Relaxed structures: amorphous Hf0.6Nd0.4O1.1N0.47 on 4H-SiC

The learned potential PET-MAD made the insulator by melting and quenching. DFT then relaxed each cell, the stacks only partly.

A periodic stack with two interfaces, and hydrogen caps where the channel is cut (C120H24Hf22N21Nd15O47Si120), relaxed in r2SCAN:
369
Lattice="9.2284 5.328 0 -9.2284 5.328 0 0 0 44.9179" pbc="T T T"
Si -1.531 2.644 0.046
Si -1.542 7.965 0.035
Si -0.04 10.623 0.04
Si 6.136 5.314 0.094
C -4.606 4.402 0.546
C -0.005 1.75 0.646
C -1.529 4.433 0.587
C 1.539 4.402 0.6
C 4.601 4.388 0.612
C -6.153 7.05 0.579
C -3.076 7.063 0.604
C 0.01 7.089 0.592
C 3.087 7.067 0.577
C 6.157 7.092 0.634
C 1.537 9.743 0.586
C -1.563 9.728 0.665
Si -3.077 1.779 2.519
Si 0.002 1.773 2.521
Si -7.684 4.435 2.491
Si -4.613 4.433 2.465
Si -1.538 4.443 2.495
Si 1.536 4.433 2.499
Si 4.607 4.425 2.512
Si -6.151 7.09 2.486
Si -3.081 7.093 2.499
Si 0.003 7.1 2.504
Si 3.08 7.099 2.488
Si -1.542 9.758 2.536
C -1.538 0.888 3.142
C 1.538 0.888 3.142
C -6.152 3.552 3.142
C -3.076 3.552 3.142
C 0 3.552 3.142
C 3.076 3.552 3.142
C 6.152 3.552 3.142
C -4.614 6.216 3.142
C -1.538 6.216 3.142
C 1.538 6.216 3.142
C 4.614 6.216 3.142
C 0 8.88 3.142
Si -1.538 0.888 5.036
Si 1.538 0.888 5.036
Si -6.152 3.552 5.036
Si -3.076 3.552 5.036
Si 0 3.552 5.036
Si 3.076 3.552 5.036
Si 6.152 3.552 5.036
Si -4.614 6.216 5.036
Si -1.538 6.216 5.036
Si 1.538 6.216 5.036
Si 4.614 6.216 5.036
Si 0 8.88 5.036
C -3.076 1.776 5.666
C 0 1.776 5.666
C 3.076 1.776 5.666
C -7.69 4.44 5.666
C -4.614 4.44 5.666
C -1.538 4.44 5.666
C 1.538 4.44 5.666
C 4.614 4.44 5.666
C 7.69 4.44 5.666
C -3.076 7.104 5.666
C 0 7.104 5.666
C 3.076 7.104 5.666
Si -3.076 1.776 7.554
Si 0 1.776 7.554
Si 3.076 1.776 7.554
Si -7.69 4.44 7.554
Si -4.614 4.44 7.554
Si -1.538 4.44 7.554
Si 1.538 4.44 7.554
Si 4.614 4.44 7.554
Si 7.69 4.44 7.554
Si -3.076 7.104 7.554
Si 0 7.104 7.554
Si 3.076 7.104 7.554
C 0 0 8.178
C -4.614 2.664 8.178
C -1.538 2.664 8.178
C 1.538 2.664 8.178
C 4.614 2.664 8.178
C -6.152 5.328 8.178
C -3.076 5.328 8.178
C 0 5.328 8.178
C 3.076 5.328 8.178
C 6.152 5.328 8.178
C -1.538 7.992 8.178
C 1.538 7.992 8.178
Si 0 0 10.071
Si -4.614 2.664 10.071
Si -1.538 2.664 10.071
Si 1.538 2.664 10.071
Si 4.614 2.664 10.071
Si -6.152 5.328 10.071
Si -3.076 5.328 10.071
Si 0 5.328 10.071
Si 3.076 5.328 10.071
Si 6.152 5.328 10.071
Si -1.538 7.992 10.071
Si 1.538 7.992 10.071
C -3.076 1.776 10.702
C 0 1.776 10.702
C 3.076 1.776 10.702
C -7.69 4.44 10.702
C -4.614 4.44 10.702
C -1.538 4.44 10.702
C 1.538 4.44 10.702
C 4.614 4.44 10.702
C 7.69 4.44 10.702
C -3.076 7.104 10.702
C 0 7.104 10.702
C 3.076 7.104 10.702
H -3.076 1.776 11.772
H 0 1.776 11.772
H 3.076 1.776 11.772
H -7.69 4.44 11.772
H -4.614 4.44 11.772
H -1.538 4.44 11.772
H 1.538 4.44 11.772
H 4.614 4.44 11.772
H 7.69 4.44 11.772
H -3.076 7.104 11.772
H 0 7.104 11.772
H 3.076 7.104 11.772
H -3.076 1.776 15.632
H 0 1.776 15.632
H 3.076 1.776 15.632
H -7.69 4.44 15.632
H -4.614 4.44 15.632
H -1.538 4.44 15.632
H 1.538 4.44 15.632
H 4.614 4.44 15.632
H 7.69 4.44 15.632
H -3.076 7.104 15.632
H 0 7.104 15.632
H 3.076 7.104 15.632
C -3.076 1.776 16.702
C 0 1.776 16.702
C 3.076 1.776 16.702
C -7.69 4.44 16.702
C -4.614 4.44 16.702
C -1.538 4.44 16.702
C 1.538 4.44 16.702
C 4.614 4.44 16.702
C 7.69 4.44 16.702
C -3.076 7.104 16.702
C 0 7.104 16.702
C 3.076 7.104 16.702
Si 0 0 17.333
Si -4.614 2.664 17.333
Si -1.538 2.664 17.333
Si 1.538 2.664 17.333
Si 4.614 2.664 17.333
Si -6.152 5.328 17.333
Si -3.076 5.328 17.333
Si 0 5.328 17.333
Si 3.076 5.328 17.333
Si 6.152 5.328 17.333
Si -1.538 7.992 17.333
Si 1.538 7.992 17.333
C 0 0 19.227
C -4.614 2.664 19.227
C -1.538 2.664 19.227
C 1.538 2.664 19.227
C 4.614 2.664 19.227
C -6.152 5.328 19.227
C -3.076 5.328 19.227
C 0 5.328 19.227
C 3.076 5.328 19.227
C 6.152 5.328 19.227
C -1.538 7.992 19.227
C 1.538 7.992 19.227
Si -3.076 1.776 19.85
Si 0 1.776 19.85
Si 3.076 1.776 19.85
Si -7.69 4.44 19.85
Si -4.614 4.44 19.85
Si -1.538 4.44 19.85
Si 1.538 4.44 19.85
Si 4.614 4.44 19.85
Si 7.69 4.44 19.85
Si -3.076 7.104 19.85
Si 0 7.104 19.85
Si 3.076 7.104 19.85
C -3.076 1.776 21.738
C 0 1.776 21.738
C 3.076 1.776 21.738
C -7.69 4.44 21.738
C -4.614 4.44 21.738
C -1.538 4.44 21.738
C 1.538 4.44 21.738
C 4.614 4.44 21.738
C 7.69 4.44 21.738
C -3.076 7.104 21.738
C 0 7.104 21.738
C 3.076 7.104 21.738
Si -1.538 0.888 22.369
Si 1.538 0.888 22.369
Si -6.152 3.552 22.369
Si -3.076 3.552 22.369
Si 0 3.552 22.369
Si 3.076 3.552 22.369
Si 6.152 3.552 22.369
Si -4.614 6.216 22.369
Si -1.538 6.216 22.369
Si 1.538 6.216 22.369
Si 4.614 6.216 22.369
Si 0 8.88 22.369
C -1.538 0.888 24.262
C 1.538 0.888 24.262
C -6.152 3.552 24.262
C -3.076 3.552 24.262
C 0 3.552 24.262
C 3.076 3.552 24.262
C 6.152 3.552 24.262
C -4.614 6.216 24.262
C -1.538 6.216 24.262
C 1.538 6.216 24.262
C 4.614 6.216 24.262
C 0 8.88 24.262
Si -6.141 7.101 24.848
Si -3.087 1.786 24.912
Si -0.005 1.774 24.877
Si -7.695 4.444 24.901
Si -4.612 4.439 24.914
Si 4.618 4.443 24.907
Si 7.689 4.44 24.918
Si -1.537 4.453 24.902
Si 1.54 4.45 24.873
Si -3.068 7.108 24.911
Si -0.007 7.107 24.917
Si 3.077 7.108 24.924
C -6.129 7.113 26.696
C -3.099 1.826 26.813
C -0.007 1.803 26.76
C -7.702 4.473 26.802
C -4.619 4.464 26.833
C -1.533 4.492 26.791
C 1.553 4.47 26.758
C 4.628 4.46 26.818
C 7.681 4.463 26.843
C -3.061 7.129 26.822
C -0.009 7.131 26.835
C 3.067 7.13 26.873
Si 1.571 2.674 27.218
Si -1.542 2.723 27.391
Si 4.605 2.658 27.417
Si 3.092 5.33 27.42
Si -6.161 5.376 27.382
Si -3.075 5.357 27.448
Si 6.153 5.394 27.449
Si 1.51 8.039 27.449
Si -0.018 0.048 27.451
Si -4.63 2.712 27.538
Si 0.021 5.345 27.465
Si -1.54 8.016 27.497
O 1.763 2.639 28.861
O -1.543 2.804 28.989
O -6.227 5.517 29.035
O -4.673 7.907 29.036
O 3.071 5.24 29.118
O -3.107 5.386 29.098
O 6.145 5.499 29.092
O 1.411 8.122 29.109
N -0.01 0.098 29.203
O -4.752 2.791 29.213
N 0.172 5.314 29.192
O -1.497 8.044 29.22
Hf 1.485 4.176 30.1
Hf 1.425 1.032 30.152
Nd 5.528 3.842 30.524
Hf 0.012 9.019 30.473
Nd 2.841 7.014 30.631
Nd -2.109 1.693 30.72
Nd -4.678 4.832 30.686
Nd -1.463 5.883 30.692
N 0.494 2.634 31.234
O 7.639 4.418 31.526
N -7.536 4.823 31.516
O -2.766 3.808 31.604
O 4.844 6.287 31.779
O 0.435 7.539 31.812
N 2.241 4.965 32.014
O -3.55 6.558 32
O 4.912 3.629 32.754
O -0.515 5.252 32.779
Hf 0.817 3.55 33.004
Hf 3.982 5.372 33.332
Hf -7.436 5.376 33.503
Hf -4.784 7.163 33.639
Nd -2.541 4.538 33.708
N 2.272 2.069 33.761
N -5.211 5.038 33.785
Hf 0.725 6.611 33.837
Nd -1.85 9.173 33.778
O -0.674 2.914 34.32
N 3.003 6.868 34.48
O -0.169 0.138 34.578
O 5.818 5.349 34.683
O 1.836 9.197 34.812
O -3.504 2.902 34.943
N 0.998 5.003 35.051
N -0.625 7.537 35.059
N -3.48 7.613 35.134
Hf -5.433 3.425 35.169
O 3.517 4.137 35.307
Nd -1.88 1.576 35.76
Nd 1.412 2.801 35.884
Hf 2.462 5.814 36.248
Hf 5.223 4.19 36.327
Hf -2.038 7.048 36.547
Nd 0.533 9.483 36.607
O 7.31 4.582 36.799
O -5.098 3.928 37.17
O -2.596 5.344 37.408
O -7.398 6.298 37.35
N 2.043 7.505 37.389
N 4.369 5.738 37.602
O -0.976 2.854 37.747
O 2.131 4.078 37.821
O -3.71 8.031 37.784
O -0.776 7.604 38.065
Nd -5.09 6.099 38.355
Hf 4.033 7.588 38.415
Hf -2.305 4.014 38.931
Nd 0.963 2.341 39.101
Nd -2.141 9.212 39.138
Hf 0.945 7.642 39.173
O -3.347 2.361 39.325
Hf 3.155 4.872 39.449
O 0.631 9.556 39.36
O -4.078 4.859 39.96
N 2.863 6.855 40.052
N -6.199 6.856 40.499
O -1.341 4.525 40.603
O 4.561 4.204 40.709
N 1.666 4.275 40.769
O -2.645 7.503 40.789
O -0.341 1.874 40.857
O 0.189 7.02 40.912
O 7.145 5.01 40.999
Nd -8.113 5.309 41.712
Nd -2.931 1.727 41.755
Hf 3.036 3.075 41.92
Hf -4.655 5.772 41.879
Hf -1.493 6.225 41.938
Hf 1.79 6.312 42.044
Hf 0 3.445 42.097
Hf 6.186 3.676 42.183
N -6.126 5.221 43.05
N -3.002 5.399 43.061
N 0.08 5.373 43.099
N -4.585 7.864 43.097
N 1.475 2.57 43.155
O 3.028 5.185 43.22
O 4.733 7.821 43.19
O 1.599 7.89 43.224
O -1.489 2.701 43.296
O -1.608 7.956 43.258
O 6.073 5.301 43.365
O 9.008 5.266 43.362
Si -6.15 5.267 44.785
Si -3.071 5.296 44.806
Si 4.629 7.948 44.808
Si 1.532 2.603 44.893
Si 0.021 5.311 44.87
Si 3.08 5.275 44.901
Si -4.617 7.921 44.867
Si 1.555 7.975 44.885

A periodic stack with two interfaces, and hydrogen caps where the channel is cut (C120H24Hf22N21Nd15O47Si120), relaxed in r2SCAN:
369
Lattice="9.2284 5.328 0 -9.2284 5.328 0 0 0 45.0902" pbc="T T T"
Si 1.542 2.639 -0.004
Si 3.063 5.312 0.001
Si 6.155 5.3 0.046
Si -0.004 0.009 0.058
Si -3.113 5.299 0.065
Si -4.615 7.99 0.068
C 0.007 1.776 0.641
C -4.627 4.39 0.606
C -1.546 4.431 0.628
C 1.52 4.422 0.605
C -6.152 7.079 0.603
C -3.065 7.098 0.622
C 0.018 7.09 0.556
C 3.081 7.104 0.556
C 6.166 7.091 0.579
C -1.534 9.735 0.623
C 1.528 9.75 0.617
C 4.604 4.438 0.653
Si -3.077 1.779 2.49
Si 0.001 1.777 2.521
Si -4.62 4.423 2.494
Si -1.538 4.435 2.514
Si 1.532 4.437 2.505
Si 4.611 4.442 2.527
Si -6.154 7.095 2.505
Si -3.069 7.106 2.514
Si 0.005 7.103 2.486
Si 3.078 7.11 2.476
Si -1.537 9.756 2.513
Si 1.54 9.761 2.503
C -1.538 0.888 3.142
C 1.538 0.888 3.142
C -6.152 3.552 3.142
C -3.076 3.552 3.142
C 0 3.552 3.142
C 3.076 3.552 3.142
C 6.152 3.552 3.142
C -4.614 6.216 3.142
C -1.538 6.216 3.142
C 1.538 6.216 3.142
C 4.614 6.216 3.142
C 0 8.88 3.142
Si -1.538 0.888 5.036
Si 1.538 0.888 5.036
Si -6.152 3.552 5.036
Si -3.076 3.552 5.036
Si 0 3.552 5.036
Si 3.076 3.552 5.036
Si 6.152 3.552 5.036
Si -4.614 6.216 5.036
Si -1.538 6.216 5.036
Si 1.538 6.216 5.036
Si 4.614 6.216 5.036
Si 0 8.88 5.036
C -3.076 1.776 5.666
C 0 1.776 5.666
C 3.076 1.776 5.666
C -7.69 4.44 5.666
C -4.614 4.44 5.666
C -1.538 4.44 5.666
C 1.538 4.44 5.666
C 4.614 4.44 5.666
C 7.69 4.44 5.666
C -3.076 7.104 5.666
C 0 7.104 5.666
C 3.076 7.104 5.666
Si -3.076 1.776 7.554
Si 0 1.776 7.554
Si 3.076 1.776 7.554
Si -7.69 4.44 7.554
Si -4.614 4.44 7.554
Si -1.538 4.44 7.554
Si 1.538 4.44 7.554
Si 4.614 4.44 7.554
Si 7.69 4.44 7.554
Si -3.076 7.104 7.554
Si 0 7.104 7.554
Si 3.076 7.104 7.554
C 0 0 8.178
C -4.614 2.664 8.178
C -1.538 2.664 8.178
C 1.538 2.664 8.178
C 4.614 2.664 8.178
C -6.152 5.328 8.178
C -3.076 5.328 8.178
C 0 5.328 8.178
C 3.076 5.328 8.178
C 6.152 5.328 8.178
C -1.538 7.992 8.178
C 1.538 7.992 8.178
Si 0 0 10.071
Si -4.614 2.664 10.071
Si -1.538 2.664 10.071
Si 1.538 2.664 10.071
Si 4.614 2.664 10.071
Si -6.152 5.328 10.071
Si -3.076 5.328 10.071
Si 0 5.328 10.071
Si 3.076 5.328 10.071
Si 6.152 5.328 10.071
Si -1.538 7.992 10.071
Si 1.538 7.992 10.071
C -3.076 1.776 10.702
C 0 1.776 10.702
C 3.076 1.776 10.702
C -7.69 4.44 10.702
C -4.614 4.44 10.702
C -1.538 4.44 10.702
C 1.538 4.44 10.702
C 4.614 4.44 10.702
C 7.69 4.44 10.702
C -3.076 7.104 10.702
C 0 7.104 10.702
C 3.076 7.104 10.702
H -3.076 1.776 11.772
H 0 1.776 11.772
H 3.076 1.776 11.772
H -7.69 4.44 11.772
H -4.614 4.44 11.772
H -1.538 4.44 11.772
H 1.538 4.44 11.772
H 4.614 4.44 11.772
H 7.69 4.44 11.772
H -3.076 7.104 11.772
H 0 7.104 11.772
H 3.076 7.104 11.772
H -3.076 1.776 15.632
H 0 1.776 15.632
H 3.076 1.776 15.632
H -7.69 4.44 15.632
H -4.614 4.44 15.632
H -1.538 4.44 15.632
H 1.538 4.44 15.632
H 4.614 4.44 15.632
H 7.69 4.44 15.632
H -3.076 7.104 15.632
H 0 7.104 15.632
H 3.076 7.104 15.632
C -3.076 1.776 16.702
C 0 1.776 16.702
C 3.076 1.776 16.702
C -7.69 4.44 16.702
C -4.614 4.44 16.702
C -1.538 4.44 16.702
C 1.538 4.44 16.702
C 4.614 4.44 16.702
C 7.69 4.44 16.702
C -3.076 7.104 16.702
C 0 7.104 16.702
C 3.076 7.104 16.702
Si 0 0 17.333
Si -4.614 2.664 17.333
Si -1.538 2.664 17.333
Si 1.538 2.664 17.333
Si 4.614 2.664 17.333
Si -6.152 5.328 17.333
Si -3.076 5.328 17.333
Si 0 5.328 17.333
Si 3.076 5.328 17.333
Si 6.152 5.328 17.333
Si -1.538 7.992 17.333
Si 1.538 7.992 17.333
C 0 0 19.227
C -4.614 2.664 19.227
C -1.538 2.664 19.227
C 1.538 2.664 19.227
C 4.614 2.664 19.227
C -6.152 5.328 19.227
C -3.076 5.328 19.227
C 0 5.328 19.227
C 3.076 5.328 19.227
C 6.152 5.328 19.227
C -1.538 7.992 19.227
C 1.538 7.992 19.227
Si -3.076 1.776 19.85
Si 0 1.776 19.85
Si 3.076 1.776 19.85
Si -7.69 4.44 19.85
Si -4.614 4.44 19.85
Si -1.538 4.44 19.85
Si 1.538 4.44 19.85
Si 4.614 4.44 19.85
Si 7.69 4.44 19.85
Si -3.076 7.104 19.85
Si 0 7.104 19.85
Si 3.076 7.104 19.85
C -3.076 1.776 21.738
C 0 1.776 21.738
C 3.076 1.776 21.738
C -7.69 4.44 21.738
C -4.614 4.44 21.738
C -1.538 4.44 21.738
C 1.538 4.44 21.738
C 4.614 4.44 21.738
C 7.69 4.44 21.738
C -3.076 7.104 21.738
C 0 7.104 21.738
C 3.076 7.104 21.738
Si -1.538 0.888 22.368
Si 1.538 0.888 22.368
Si -6.152 3.552 22.368
Si -3.076 3.552 22.368
Si 0 3.552 22.368
Si 3.076 3.552 22.368
Si 6.152 3.552 22.368
Si -4.614 6.216 22.368
Si -1.538 6.216 22.368
Si 1.538 6.216 22.368
Si 4.614 6.216 22.368
Si 0 8.88 22.368
C -1.538 0.888 24.262
C 1.538 0.888 24.262
C -6.152 3.552 24.262
C -3.076 3.552 24.262
C 0 3.552 24.262
C 3.076 3.552 24.262
C 6.152 3.552 24.262
C -4.614 6.216 24.262
C -1.538 6.216 24.262
C 1.538 6.216 24.262
C 4.614 6.216 24.262
C 0 8.88 24.262
Si 7.688 4.439 24.789
Si -3.079 1.804 24.902
Si 0.003 1.795 24.856
Si -7.675 4.433 24.875
Si 4.606 4.44 24.856
Si 1.547 4.453 24.912
Si -6.143 7.094 24.896
Si -3.075 7.083 24.896
Si -0.004 7.094 24.928
Si -4.618 4.442 24.972
Si -1.544 4.436 24.957
Si 3.062 7.108 24.966
C 7.685 4.479 26.701
C 0.017 1.814 26.765
C 4.622 4.441 26.776
C 1.569 4.465 26.786
C -6.147 7.097 26.756
C -3.076 7.097 26.751
C -0.032 7.122 26.841
C 1.535 9.758 26.82
C -3.072 1.837 26.858
C -4.631 4.444 26.874
C -1.536 4.427 26.871
C 3.045 7.12 26.878
Si 0.013 0.041 26.99
Si 6.136 5.39 27.034
Si 1.595 2.689 27.383
Si 0.02 5.321 27.433
Si -4.608 7.961 27.35
Si -1.6 8.032 27.378
Si -6.167 5.346 27.548
Si 3.102 5.344 27.521
Si -1.491 2.655 27.613
Si -3.086 5.337 27.558
Si 1.49 7.994 27.561
Si 4.565 8.006 27.662
O -1.761 8.408 28.945
O 1.565 2.699 28.981
O -4.608 7.964 28.969
O 3.324 5.234 29.115
O 0.133 5.297 29.082
N -6.36 5.445 29.248
O 1.321 8.133 29.186
N -1.246 2.527 29.301
N -3.116 5.489 29.268
N 4.591 7.883 29.326
Hf -4.76 6.266 30.166
Hf 0.33 3.575 30.306
Nd 5.57 4.357 30.345
Nd -8.516 5.194 30.287
Nd -1.209 6.732 30.481
Nd -3.034 3.146 30.846
Nd 2.808 6.829 30.822
O -1.484 9.355 31.407
O -1.015 4.54 31.502
O 1.167 2.007 31.578
O 1.802 4.651 31.576
N 4.565 2.733 31.699
O 5.147 6.174 31.68
O 0.565 7.219 31.918
N -4.311 5.19 32.008
N -8.126 4.758 32.513
Hf 2.566 3.077 32.609
O -1.397 1.818 32.898
Hf -6.057 4.598 33.009
O -1.918 7.055 32.972
O 3.192 7.934 33.01
Hf -0.458 8.658 32.984
Hf -3.95 6.848 33.168
Nd 0.114 5.336 33.432
Hf 0.353 1.224 33.553
N -6.103 6.65 33.721
Nd 6.1 5.994 33.768
N 1.113 3.223 34.113
O 8.123 4.798 34.381
O 2.362 5.876 34.445
O 4.829 4.122 34.757
O 0.275 7.695 34.81
N -5.744 4.287 35.041
Hf 2.405 7.836 35.118
O -3.856 6.586 35.332
N 0.829 0.9 35.697
Hf -6.309 6.19 35.746
O -2.99 1.967 35.797
N -0.99 4.529 35.787
Hf 3.244 5.019 35.987
Nd -3.454 4.381 36.1
Hf 0.528 3.185 36.166
Hf -0.194 9.814 36.311
O 3.108 2.849 36.44
Hf -3.826 8.329 36.391
N 3.427 7.032 36.732
O -1.842 8.476 36.816
Nd -0.429 6.416 36.902
O 1.3 8.659 36.913
O 1.496 4.835 37.061
N 4.908 4.816 37.4
Hf 5.342 6.792 37.465
O -5.384 5.482 37.607
N 0.383 2.523 38.211
O -3.9 3.421 38.223
O -0.472 10.352 38.234
O -2.288 5.62 38.254
O -4.201 7.784 38.399
Nd 2.944 8.828 38.668
Nd 2.736 3.488 38.847
Nd -1.581 3.406 39.089
Nd 6.59 4.227 39.111
Hf -4.03 5.971 39.202
O 6.523 6.622 39.259
Hf 0.554 0.948 39.505
O -6.743 6.744 39.783
O -5.038 4.701 40.576
O 2.99 7.385 40.618
O 1.196 9.712 40.7
O -0.415 1.988 40.922
N 1.695 4.295 40.891
N 4.737 4.622 40.878
N -3.293 7.082 40.99
O -1.391 4.515 41.095
O 7.587 4.534 41.236
Hf 3.099 5.573 41.558
Nd 6.559 6.807 41.901
Nd -5.977 6.924 42.003
Hf -5.878 3.576 42.112
Hf 0.231 3.612 42.123
Hf 5.938 3.561 42.175
Hf -1.976 6.064 42.246
Hf 0.024 9.249 42.274
N -1.48 7.919 43.224
N 4.673 7.855 43.174
N -6.191 5.171 43.334
O 1.529 8.124 43.306
O 1.522 2.638 43.421
O -1.394 2.683 43.429
O -0.146 5.249 43.391
O -0.051 0.049 43.499
O 4.643 2.729 43.508
O 6.169 5.193 43.494
O -3.158 5.317 43.515
O 3.015 5.255 43.478
Si 4.64 7.95 44.917
Si -6.157 5.28 45.029
Si -1.521 7.964 45.006
Si 1.552 7.994 45.011
Si -1.517 2.659 45.07
Si -0.018 5.307 45.067
